Relaxed structures from a DFT study of Si in place of Zn at the 180° domain wall on (21-30) in wurtzite ZnO

They can include metastable forms and reference structures, such as a clean host or a free molecule. Learned potentials proposed many of the starting structures, and made any amorphous part.

The defect with the wall at one place (O108SiZn107, charge +2), relaxed in r2SCAN+rVV10:
216
Lattice="10.3901 0 0 0 8.5351 0 -0.0003 3.0373 28.6637" pbc="T T T"
O 2.875 0.248 0.393
Zn 4.903 0.25 0.396
O 8.071 0.248 0.396
Zn 10.099 0.249 0.397
O 0.278 2.06 0.756
Zn 2.307 2.057 0.757
O 5.475 2.059 0.755
Zn 7.503 2.057 0.76
O 2.879 5.74 1.468
Zn 4.906 5.737 1.47
O 8.076 5.741 1.472
Zn 10.102 5.735 1.473
O 0.305 7.561 1.801
Zn 2.279 7.562 1.782
O 5.501 7.561 1.798
Zn 7.474 7.562 1.787
O 2.903 2.689 2.508
Zn 4.875 2.685 2.492
O 8.098 2.689 2.513
Zn 10.069 2.684 2.494
Zn 2.279 4.516 2.846
O 0.306 4.508 2.872
O 5.503 4.509 2.865
Zn 7.475 4.516 2.851
Zn 4.874 8.176 3.548
O 2.903 8.177 3.562
O 8.099 8.177 3.567
Zn 10.068 8.174 3.552
O 0.305 1.466 3.924
Zn 2.277 1.466 3.901
O 5.501 1.467 3.919
Zn 7.472 1.467 3.907
O 2.903 5.123 4.628
Zn 4.874 5.123 4.609
O 8.1 5.124 4.634
Zn 10.069 5.12 4.617
Zn 2.279 6.954 4.945
O 0.306 6.951 4.978
O 5.501 6.952 4.971
Zn 7.474 6.955 4.952
O 2.901 2.079 5.681
Zn 4.873 2.077 5.657
O 8.097 2.079 5.69
Zn 10.067 2.074 5.662
Zn 2.274 3.905 6.008
O 5.499 3.904 6.04
Zn 7.47 3.907 6.018
O 0.302 3.902 6.056
O 2.898 7.564 6.734
Zn 4.87 7.563 6.707
O 8.094 7.565 6.743
Zn 10.064 7.561 6.712
O 0.296 0.855 7.105
Zn 2.269 0.854 7.054
O 5.493 0.855 7.092
Zn 7.463 0.856 7.064
O 2.888 4.518 7.803
Zn 4.86 4.52 7.768
O 8.092 4.517 7.814
Zn 10.062 4.515 7.784
Zn 2.263 6.347 8.108
Zn 7.46 6.347 8.119
O 0.29 6.348 8.167
O 5.489 6.346 8.15
O 2.884 1.465 8.849
Zn 4.855 1.465 8.818
Zn 10.039 1.466 8.822
O 8.073 1.469 8.867
Zn 2.258 3.288 9.16
O 5.469 3.297 9.214
Zn 7.435 3.294 9.168
O 0.284 3.284 9.254
O 2.873 6.959 9.907
Zn 4.847 6.961 9.873
O 8.079 6.958 9.922
Zn 10.048 6.98 9.882
Zn 2.253 8.784 10.218
Zn 7.432 8.779 10.231
O 0.276 8.818 10.303
O 5.465 8.789 10.272
Zn 4.823 3.902 10.937
Zn 10.011 3.957 10.917
O 2.837 3.888 10.976
O 8.068 3.908 10.982
O 0.281 5.736 11.329
Zn 2.257 5.736 11.272
O 5.443 5.728 11.318
Zn 7.405 5.739 11.276
Zn 10.019 9.346 12.03
O 2.832 9.399 12.025
Zn 4.821 9.39 12.002
O 8.072 9.39 12.042
Zn 7.418 2.66 12.293
Zn 2.264 2.68 12.354
O 5.481 2.688 12.377
O 0.167 2.773 12.644
Zn 10.009 6.355 13.025
O 2.835 6.312 13.08
Zn 4.823 6.335 13.06
O 8.065 6.323 13.067
O 0.279 8.143 13.443
Zn 7.401 8.149 13.406
Zn 2.262 8.151 13.412
O 5.441 8.164 13.419
O 2.871 3.282 14.112
Zn 4.849 3.293 14.123
O 8.358 3.297 14.12
Si 10.023 3.288 14.128
O 0.176 4.831 14.417
Zn 2.275 5.095 14.475
O 5.492 5.107 14.47
Zn 7.433 5.154 14.486
O 2.875 8.784 15.17
Zn 4.866 8.79 15.196
O 8.086 8.781 15.154
Zn 10.038 8.793 15.177
O 0.162 2.256 15.299
Zn 7.491 2.04 15.523
Zn 2.383 2.066 15.519
O 5.499 2.082 15.493
O 2.819 5.709 16.203
O 8.097 5.743 16.191
Zn 4.878 5.752 16.228
Zn 10.097 5.792 16.246
O 0.3 7.588 16.521
Zn 2.344 7.543 16.59
Zn 7.483 7.546 16.577
O 5.457 7.556 16.567
O 2.288 2.656 17.328
O 7.568 2.697 17.334
Zn 0.315 2.729 17.416
Zn 5.538 2.7 17.395
O 4.917 4.495 17.709
O 10.146 4.527 17.696
Zn 2.904 4.467 17.757
Zn 8.111 4.506 17.755
O 2.343 8.161 18.419
O 7.534 8.172 18.409
Zn 0.332 8.166 18.458
Zn 5.51 8.174 18.467
O 4.911 10.003 18.739
O 10.105 9.991 18.705
Zn 2.945 9.98 18.776
Zn 8.128 9.99 18.772
Zn 0.343 5.13 19.503
O 2.309 5.111 19.463
Zn 5.529 5.121 19.488
O 7.501 5.127 19.46
Zn 2.939 6.938 19.848
O 4.907 6.944 19.818
O 10.097 6.949 19.805
Zn 8.123 6.956 19.842
Zn 0.333 10.602 20.534
O 2.301 10.602 20.499
Zn 5.533 10.607 20.548
O 7.504 10.606 20.503
Zn 2.934 3.888 20.905
O 4.902 3.896 20.865
Zn 8.121 3.898 20.899
O 10.092 3.891 20.854
Zn 0.329 7.555 21.607
O 2.298 7.553 21.575
Zn 5.526 7.556 21.613
O 7.496 7.558 21.577
Zn 2.921 9.384 21.946
O 4.894 9.385 21.919
Zn 8.116 9.388 21.949
O 10.09 9.386 21.91
Zn 0.323 4.501 22.649
O 2.293 4.506 22.629
O 7.492 4.508 22.63
Zn 5.52 4.506 22.655
Zn 2.92 6.334 23.008
O 4.891 6.332 22.986
Zn 8.116 6.336 23.009
O 10.088 6.33 22.979
Zn 0.32 9.99 23.705
O 2.293 9.992 23.685
Zn 5.515 9.991 23.71
O 7.489 9.993 23.689
O 4.891 3.285 24.037
O 10.086 3.284 24.034
Zn 2.921 3.285 24.055
Zn 8.115 3.287 24.056
O 2.294 6.943 24.749
Zn 0.323 6.941 24.76
Zn 5.519 6.943 24.764
O 7.49 6.944 24.75
Zn 2.921 8.77 25.11
O 4.892 8.77 25.099
Zn 8.117 8.771 25.112
O 10.088 8.769 25.095
Zn 0.321 3.892 25.814
O 2.293 3.9 25.8
Zn 5.517 3.893 25.816
O 7.489 3.901 25.802
Zn 2.922 5.724 26.172
O 4.894 5.72 26.158
Zn 8.117 5.725 26.174
O 10.089 5.72 26.156
Zn 0.323 9.381 26.876
O 2.297 9.382 26.864
Zn 5.519 9.382 26.877
O 7.493 9.383 26.867
Zn 2.892 11.207 27.192
O 4.918 11.203 27.196
Zn 8.087 11.208 27.195
O 10.113 11.203 27.196
O 2.323 6.349 27.912
O 7.52 6.349 27.914
Zn 0.295 6.352 27.907
Zn 5.492 6.352 27.907
Zn 2.895 8.16 28.265
O 4.923 8.162 28.271
Zn 8.091 8.161 28.269
O 10.119 8.162 28.272

The defect with the wall at one place (O108SiZn107, charge +2), relaxed in r2SCAN+rVV10:
216
Lattice="10.3901 0 0 0 8.5351 0 -0.0003 3.0373 28.6637" pbc="T T T"
O 2.881 0.246 0.395
O 8.077 0.246 0.395
Zn 10.105 0.249 0.397
Zn 4.909 0.25 0.398
O 0.283 2.061 0.754
Zn 2.312 2.055 0.755
O 5.48 2.061 0.754
Zn 7.508 2.055 0.758
O 2.883 5.739 1.469
Zn 4.91 5.737 1.472
O 8.079 5.739 1.471
Zn 10.105 5.735 1.473
O 0.308 7.561 1.802
Zn 2.281 7.56 1.783
O 5.504 7.561 1.8
Zn 7.478 7.561 1.786
O 2.905 2.688 2.507
Zn 4.876 2.685 2.49
O 8.1 2.688 2.511
Zn 10.071 2.684 2.492
Zn 2.28 4.514 2.846
O 0.307 4.508 2.872
O 5.504 4.509 2.867
Zn 7.476 4.515 2.85
Zn 4.873 8.176 3.549
O 2.902 8.176 3.562
O 8.098 8.176 3.567
Zn 10.067 8.174 3.552
O 0.304 1.466 3.922
Zn 2.275 1.466 3.898
O 5.5 1.467 3.918
Zn 7.471 1.467 3.905
O 2.901 5.123 4.628
Zn 4.872 5.122 4.61
O 8.097 5.123 4.634
Zn 10.066 5.119 4.616
Zn 2.275 6.953 4.945
O 0.302 6.95 4.977
O 5.498 6.952 4.972
Zn 7.47 6.954 4.951
O 2.896 2.08 5.679
Zn 4.868 2.077 5.655
O 8.092 2.08 5.687
Zn 10.062 2.075 5.659
Zn 2.269 3.905 6.008
O 5.493 3.904 6.042
Zn 7.464 3.907 6.017
O 0.296 3.902 6.055
O 2.891 7.564 6.734
Zn 4.863 7.562 6.706
O 8.087 7.564 6.743
Zn 10.057 7.56 6.71
O 0.289 0.854 7.101
Zn 2.261 0.855 7.05
O 5.485 0.856 7.09
Zn 7.455 0.856 7.061
O 2.878 4.518 7.802
Zn 4.851 4.519 7.768
O 8.083 4.516 7.814
Zn 10.052 4.515 7.782
Zn 2.253 6.347 8.107
Zn 7.45 6.347 8.118
O 0.28 6.347 8.166
O 5.479 6.346 8.151
O 2.872 1.468 8.845
Zn 4.844 1.467 8.814
Zn 10.027 1.467 8.817
O 8.062 1.471 8.863
Zn 2.247 3.289 9.161
O 5.457 3.297 9.217
Zn 7.423 3.295 9.17
O 0.272 3.285 9.253
O 2.86 6.959 9.907
Zn 4.833 6.96 9.873
O 8.065 6.957 9.923
Zn 10.034 6.978 9.881
Zn 2.238 8.785 10.211
Zn 7.417 8.779 10.225
O 0.261 8.818 10.296
O 5.451 8.789 10.268
Zn 4.811 3.904 10.939
Zn 9.994 3.958 10.913
O 2.825 3.891 10.976
O 8.051 3.908 10.986
O 0.266 5.735 11.329
Zn 2.242 5.738 11.274
O 5.428 5.732 11.321
Zn 7.39 5.741 11.278
Zn 9.998 9.347 12.019
O 2.814 9.403 12.016
Zn 4.802 9.393 11.994
O 8.051 9.391 12.035
Zn 7.401 2.661 12.304
Zn 2.249 2.684 12.355
O 5.462 2.688 12.384
O 0.149 2.768 12.639
Zn 9.993 6.35 13.029
O 2.816 6.317 13.084
Zn 4.806 6.334 13.067
O 8.047 6.328 13.072
O 0.257 8.146 13.433
Zn 2.241 8.158 13.402
O 5.415 8.17 13.417
Zn 7.376 8.155 13.398
O 2.838 3.282 14.117
Zn 4.813 3.298 14.12
O 8.341 3.291 14.118
Si 10.002 3.294 14.115
O 0.154 4.833 14.41
Zn 2.248 5.098 14.472
O 5.477 5.105 14.47
Zn 7.416 5.143 14.475
O 8.056 8.789 15.146
O 2.837 8.803 15.159
Zn 4.826 8.793 15.187
Zn 10.004 8.772 15.165
O 0.16 2.262 15.296
Zn 2.268 2.077 15.537
O 5.485 2.091 15.511
Zn 7.424 2.038 15.58
O 2.857 5.716 16.198
O 8.082 5.718 16.208
Zn 4.847 5.743 16.253
Zn 10.025 5.773 16.315
O 0.278 7.579 16.511
Zn 7.461 7.546 16.552
Zn 2.325 7.551 16.566
O 5.442 7.565 16.553
O 8.091 2.708 17.244
O 2.825 2.671 17.261
Zn 4.881 2.711 17.289
Zn 10.089 2.768 17.313
O 0.314 4.541 17.602
O 5.448 4.519 17.626
Zn 7.47 4.502 17.646
Zn 2.349 4.505 17.661
O 2.348 8.145 18.403
Zn 0.336 8.169 18.442
O 7.548 8.163 18.388
Zn 5.518 8.18 18.451
O 10.161 9.992 18.714
Zn 2.919 9.951 18.814
O 4.938 9.992 18.762
Zn 8.124 9.963 18.795
Zn 0.348 5.134 19.535
O 2.361 5.118 19.487
Zn 5.515 5.129 19.534
O 7.538 5.123 19.472
Zn 2.959 6.942 19.845
Zn 8.139 6.945 19.826
O 10.114 6.95 19.797
O 4.926 6.954 19.816
Zn 0.352 10.6 20.529
O 2.318 10.599 20.521
Zn 5.552 10.602 20.542
O 7.525 10.604 20.503
Zn 2.953 3.885 20.907
O 4.921 3.888 20.878
Zn 8.14 3.899 20.891
O 10.113 3.888 20.857
Zn 0.348 7.559 21.602
O 2.317 7.557 21.573
Zn 5.55 7.562 21.613
O 7.519 7.558 21.566
O 4.917 9.387 21.927
O 10.109 9.387 21.911
Zn 2.947 9.38 21.962
Zn 8.137 9.385 21.954
O 2.312 4.504 22.635
O 7.513 4.505 22.629
Zn 0.343 4.5 22.656
Zn 5.543 4.505 22.666
Zn 2.938 6.333 23.005
O 4.911 6.333 22.981
Zn 8.134 6.335 23.001
O 10.106 6.33 22.973
Zn 0.337 9.988 23.707
O 2.31 9.992 23.695
Zn 5.534 9.992 23.717
O 7.507 9.992 23.691
O 4.908 3.285 24.044
O 10.103 3.282 24.037
Zn 2.938 3.285 24.06
Zn 8.133 3.286 24.057
O 2.31 6.941 24.746
O 7.506 6.942 24.744
Zn 0.339 6.94 24.756
Zn 5.534 6.943 24.762
Zn 2.937 8.767 25.116
O 4.907 8.768 25.103
Zn 8.132 8.768 25.113
O 10.103 8.767 25.096
Zn 0.335 3.891 25.817
O 2.306 3.9 25.804
Zn 5.531 3.893 25.823
O 7.503 3.899 25.802
Zn 2.935 5.724 26.172
O 4.907 5.721 26.157
Zn 8.13 5.725 26.171
O 10.101 5.72 26.153
Zn 0.333 9.38 26.877
O 2.307 9.38 26.867
Zn 5.53 9.381 26.881
O 7.504 9.38 26.866
Zn 2.902 11.205 27.194
O 4.929 11.202 27.199
Zn 8.098 11.205 27.194
O 10.123 11.202 27.197
O 2.332 6.348 27.911
O 7.529 6.347 27.911
Zn 0.304 6.353 27.904
Zn 5.501 6.353 27.907
Zn 2.903 8.157 28.267
O 4.931 8.161 28.273
Zn 8.099 8.158 28.269
O 10.127 8.162 28.273
